Relaxed structures from a DFT study of CN adsorbed on Co/Si-terminated CoSi2(110)

They can include metastable forms and reference structures, such as a clean host or a free molecule. Learned potentials proposed many of the starting structures, and made any amorphous part.

A slab (CCo30NSi60), relaxed in rev-vdW-DF2 with the first 54 atoms held:
92
Lattice="11.3475 0 0 -3.7825 10.6985 0 0 0 22.5" pbc="T T F"
Co 0 0 6
Si 6.935 0.446 6
Si 9.456 1.337 6
Co 5.043 1.783 6
Si 0.63 2.229 6
Si 3.152 3.12 6
Co -1.261 3.566 6
Si 5.674 4.012 6
Si 8.195 4.904 6
Co 3.783 5.349 6
Si -0.63 5.795 6
Si 1.891 6.687 6
Co -2.522 7.132 6
Si 4.413 7.578 6
Si 6.935 8.47 6
Co 2.522 8.915 6
Si -1.891 9.361 6
Si 0.63 10.253 6
Si 1.261 0.446 7.891
Co 8.195 0.892 7.891
Si 3.783 1.337 7.891
Si 6.304 2.229 7.891
Co 1.891 2.675 7.891
Si 8.826 3.12 7.891
Si 0 4.012 7.891
Co 6.935 4.458 7.891
Si 2.522 4.904 7.891
Si 5.043 5.795 7.891
Co 0.63 6.241 7.891
Si 7.565 6.687 7.891
Si -1.261 7.578 7.891
Co 5.674 8.024 7.891
Si 1.261 8.47 7.891
Si 3.782 9.361 7.891
Co -0.63 9.807 7.891
Si 6.304 10.253 7.891
Co 0 0 9.783
Si 6.935 0.446 9.783
Si 9.456 1.337 9.783
Co 5.043 1.783 9.783
Si 0.63 2.229 9.783
Si 3.152 3.12 9.783
Co -1.261 3.566 9.783
Si 5.674 4.012 9.783
Si 8.195 4.904 9.783
Co 3.783 5.349 9.783
Si -0.63 5.795 9.783
Si 1.891 6.687 9.783
Co -2.522 7.132 9.783
Si 4.413 7.578 9.783
Si 6.935 8.47 9.783
Co 2.522 8.915 9.783
Si -1.891 9.361 9.783
Si 0.63 10.253 9.783
Co 1.885 2.67 11.611
Si 8.836 3.122 11.649
Co 0.62 6.236 11.619
Co -0.619 9.805 11.597
Si 1.26 0.436 11.694
Si 3.77 1.332 11.683
Si 6.278 2.224 11.7
Si -0.007 4.009 11.692
Co 6.948 4.461 11.736
Si 2.511 4.898 11.689
Si 5.014 5.782 11.701
Si 7.558 6.724 11.657
Si -1.27 7.579 11.693
Co 5.646 8.013 11.659
Si 1.257 8.458 11.69
Si 3.754 9.354 11.7
Si 6.325 10.215 11.663
Co 8.212 0.903 11.765
Si 6.794 0.388 13.469
Co -1.239 3.563 13.543
Si 5.553 3.971 13.474
Si -0.639 5.811 13.541
Si 4.365 7.559 13.503
Si 6.943 8.472 13.523
Si -1.841 9.365 13.518
Si 9.551 1.234 13.58
Co 4.972 1.76 13.561
Si 0.658 2.2 13.554
Si 3.047 3.095 13.568
Si 8.17 5.036 13.601
Co 3.726 5.338 13.574
Si 1.796 6.639 13.562
Co -2.532 7.165 13.554
Co 2.474 8.875 13.575
Si 0.542 10.206 13.572
Co -3.76 10.659 13.558
C 8.487 3.569 14.718
N 8.907 2.429 14.896

A slab (CCo30NSi60), relaxed in rev-vdW-DF2 with the first 54 atoms held:
92
Lattice="11.3475 0 0 -3.7825 10.6985 0 0 0 22.5" pbc="T T F"
Co 0 0 6
Si 6.935 0.446 6
Si 9.456 1.337 6
Co 5.043 1.783 6
Si 0.63 2.229 6
Si 3.152 3.12 6
Co -1.261 3.566 6
Si 5.674 4.012 6
Si 8.195 4.904 6
Co 3.783 5.349 6
Si -0.63 5.795 6
Si 1.891 6.687 6
Co -2.522 7.132 6
Si 4.413 7.578 6
Si 6.935 8.47 6
Co 2.522 8.915 6
Si -1.891 9.361 6
Si 0.63 10.253 6
Si 1.261 0.446 7.891
Co 8.195 0.892 7.891
Si 3.783 1.337 7.891
Si 6.304 2.229 7.891
Co 1.891 2.675 7.891
Si 8.826 3.12 7.891
Si 0 4.012 7.891
Co 6.935 4.458 7.891
Si 2.522 4.904 7.891
Si 5.043 5.795 7.891
Co 0.63 6.241 7.891
Si 7.565 6.687 7.891
Si -1.261 7.578 7.891
Co 5.674 8.024 7.891
Si 1.261 8.47 7.891
Si 3.782 9.361 7.891
Co -0.63 9.807 7.891
Si 6.304 10.253 7.891
Co 0 0 9.783
Si 6.935 0.446 9.783
Si 9.456 1.337 9.783
Co 5.043 1.783 9.783
Si 0.63 2.229 9.783
Si 3.152 3.12 9.783
Co -1.261 3.566 9.783
Si 5.674 4.012 9.783
Si 8.195 4.904 9.783
Co 3.783 5.349 9.783
Si -0.63 5.795 9.783
Si 1.891 6.687 9.783
Co -2.522 7.132 9.783
Si 4.413 7.578 9.783
Si 6.935 8.47 9.783
Co 2.522 8.915 9.783
Si -1.891 9.361 9.783
Si 0.63 10.253 9.783
Co 1.902 2.67 11.618
Co 0.589 6.259 11.622
Co 5.677 8.006 11.611
Co -0.609 9.817 11.606
Si 1.267 0.433 11.691
Co 8.194 0.867 11.665
Si 3.797 1.339 11.696
Si 6.305 2.221 11.685
Si 8.84 3.08 11.658
Si 0.016 4.021 11.662
Si 2.495 4.92 11.684
Si 5.011 5.805 11.705
Si 7.586 6.707 11.723
Si -1.301 7.609 11.734
Si 1.273 8.472 11.707
Si 3.773 9.331 11.71
Si 6.326 10.245 11.685
Co 6.953 4.47 11.759
Si 6.902 0.426 13.515
Si 9.53 1.35 13.511
Si 0.658 2.203 13.531
Co -1.211 3.571 13.498
Si 5.534 3.99 13.46
Co 5.034 1.775 13.562
Si 3.1 3.119 13.556
Si 8.288 4.859 13.551
Co 3.707 5.38 13.561
Si -0.648 5.855 13.582
Si 1.766 6.664 13.573
Si 4.462 7.601 13.579
Si 6.773 8.516 13.557
Co 2.521 8.876 13.579
Si -1.739 9.467 13.599
Si 0.609 10.222 13.57
Co -3.744 10.648 13.57
Co 8.752 7.316 13.67
C 7.973 6.339 14.983
N 7.549 5.257 15.341

A slab (CCo30NSi60), relaxed in rev-vdW-DF2 with the first 54 atoms held:
92
Lattice="11.3475 0 0 -3.7825 10.6985 0 0 0 22.5" pbc="T T F"
Co 0 0 6
Si 6.935 0.446 6
Si 9.456 1.337 6
Co 5.043 1.783 6
Si 0.63 2.229 6
Si 3.152 3.12 6
Co -1.261 3.566 6
Si 5.674 4.012 6
Si 8.195 4.904 6
Co 3.783 5.349 6
Si -0.63 5.795 6
Si 1.891 6.687 6
Co -2.522 7.132 6
Si 4.413 7.578 6
Si 6.935 8.47 6
Co 2.522 8.915 6
Si -1.891 9.361 6
Si 0.63 10.253 6
Si 1.261 0.446 7.891
Co 8.195 0.892 7.891
Si 3.783 1.337 7.891
Si 6.304 2.229 7.891
Co 1.891 2.675 7.891
Si 8.826 3.12 7.891
Si 0 4.012 7.891
Co 6.935 4.458 7.891
Si 2.522 4.904 7.891
Si 5.043 5.795 7.891
Co 0.63 6.241 7.891
Si 7.565 6.687 7.891
Si -1.261 7.578 7.891
Co 5.674 8.024 7.891
Si 1.261 8.47 7.891
Si 3.782 9.361 7.891
Co -0.63 9.807 7.891
Si 6.304 10.253 7.891
Co 0 0 9.783
Si 6.935 0.446 9.783
Si 9.456 1.337 9.783
Co 5.043 1.783 9.783
Si 0.63 2.229 9.783
Si 3.152 3.12 9.783
Co -1.261 3.566 9.783
Si 5.674 4.012 9.783
Si 8.195 4.904 9.783
Co 3.783 5.349 9.783
Si -0.63 5.795 9.783
Si 1.891 6.687 9.783
Co -2.522 7.132 9.783
Si 4.413 7.578 9.783
Si 6.935 8.47 9.783
Co 2.522 8.915 9.783
Si -1.891 9.361 9.783
Si 0.63 10.253 9.783
Si 1.251 0.444 11.649
Co 8.202 0.896 11.611
Co 6.923 4.46 11.597
Co 5.684 8.029 11.619
Si 3.808 1.342 11.7
Si 6.317 2.234 11.683
Si 8.827 3.13 11.694
Si -0.021 4.05 11.663
Si 2.55 4.91 11.7
Si 5.047 5.806 11.69
Co 0.658 6.252 11.658
Si 7.574 6.685 11.694
Si -1.253 7.54 11.656
Si 1.29 8.483 11.701
Si 3.793 9.367 11.689
Co -0.644 9.804 11.736
Si 6.311 10.256 11.692
Co 1.875 2.663 11.765
Co 11.326 0.002 13.543
Si 3.294 3.179 13.469
Si 8.145 4.9 13.518
Si -0.637 5.793 13.523
Si 1.938 6.705 13.503
Si 6.944 8.453 13.542
Si 0.751 10.293 13.474
Si 7.04 0.47 13.569
Si 9.428 1.367 13.555
Co 5.115 1.805 13.56
Si 0.535 2.332 13.579
Co 10.064 3.606 13.558
Si 5.761 4.059 13.572
Co 3.83 5.39 13.575
Co -2.51 7.099 13.554
Si 4.508 7.626 13.562
Co 2.578 8.926 13.573
Si -1.866 9.229 13.601
C -2.182 10.696 14.719
N 1.18 1.138 14.896

A slab (CCo30NSi60), relaxed in rev-vdW-DF2 with the first 54 atoms held:
92
Lattice="11.3475 0 0 -3.7825 10.6985 0 0 0 22.5" pbc="T T F"
Co 0 0 6
Si 6.935 0.446 6
Si 9.456 1.337 6
Co 5.043 1.783 6
Si 0.63 2.229 6
Si 3.152 3.12 6
Co -1.261 3.566 6
Si 5.674 4.012 6
Si 8.195 4.904 6
Co 3.783 5.349 6
Si -0.63 5.795 6
Si 1.891 6.687 6
Co -2.522 7.132 6
Si 4.413 7.578 6
Si 6.935 8.47 6
Co 2.522 8.915 6
Si -1.891 9.361 6
Si 0.63 10.253 6
Si 1.261 0.446 7.891
Co 8.195 0.892 7.891
Si 3.783 1.337 7.891
Si 6.304 2.229 7.891
Co 1.891 2.675 7.891
Si 8.826 3.12 7.891
Si 0 4.012 7.891
Co 6.935 4.458 7.891
Si 2.522 4.904 7.891
Si 5.043 5.795 7.891
Co 0.63 6.241 7.891
Si 7.565 6.687 7.891
Si -1.261 7.578 7.891
Co 5.674 8.024 7.891
Si 1.261 8.47 7.891
Si 3.782 9.361 7.891
Co -0.63 9.807 7.891
Si 6.304 10.253 7.891
Co 0 0 9.783
Si 6.935 0.446 9.783
Si 9.456 1.337 9.783
Co 5.043 1.783 9.783
Si 0.63 2.229 9.783
Si 3.152 3.12 9.783
Co -1.261 3.566 9.783
Si 5.674 4.012 9.783
Si 8.195 4.904 9.783
Co 3.783 5.349 9.783
Si -0.63 5.795 9.783
Si 1.891 6.687 9.783
Co -2.522 7.132 9.783
Si 4.413 7.578 9.783
Si 6.935 8.47 9.783
Co 2.522 8.915 9.783
Si -1.891 9.361 9.783
Si 0.63 10.253 9.783
Co 1.88 2.671 11.619
Si 8.836 3.118 11.648
Co 0.621 6.242 11.612
Co -0.618 9.806 11.597
Si 1.26 0.435 11.694
Co 8.207 0.895 11.741
Si 3.768 1.334 11.682
Si 6.28 2.22 11.7
Si -0.007 4.013 11.691
Si 2.506 4.903 11.687
Si 5.019 5.78 11.699
Si 7.558 6.725 11.663
Si -1.27 7.58 11.693
Co 5.644 8.013 11.659
Si 1.259 8.461 11.691
Si 3.751 9.353 11.701
Si 6.323 10.215 11.657
Co 6.959 4.457 11.761
Si 6.809 0.399 13.474
Si 0.63 2.207 13.537
Co -1.245 3.579 13.542
Si 5.532 3.972 13.468
Si 4.362 7.561 13.501
Si 6.945 8.466 13.521
Si -1.848 9.384 13.517
Si 9.525 1.214 13.602
Co 4.971 1.76 13.562
Si 3.051 3.099 13.563
Si 8.204 5.038 13.58
Co 3.72 5.345 13.57
Si -0.625 5.833 13.557
Si 1.787 6.65 13.567
Co -2.531 7.171 13.558
Co 2.475 8.883 13.577
Si 0.545 10.21 13.569
Co -3.764 10.66 13.554
C 8.85 2.554 14.721
N 8.452 3.703 14.893
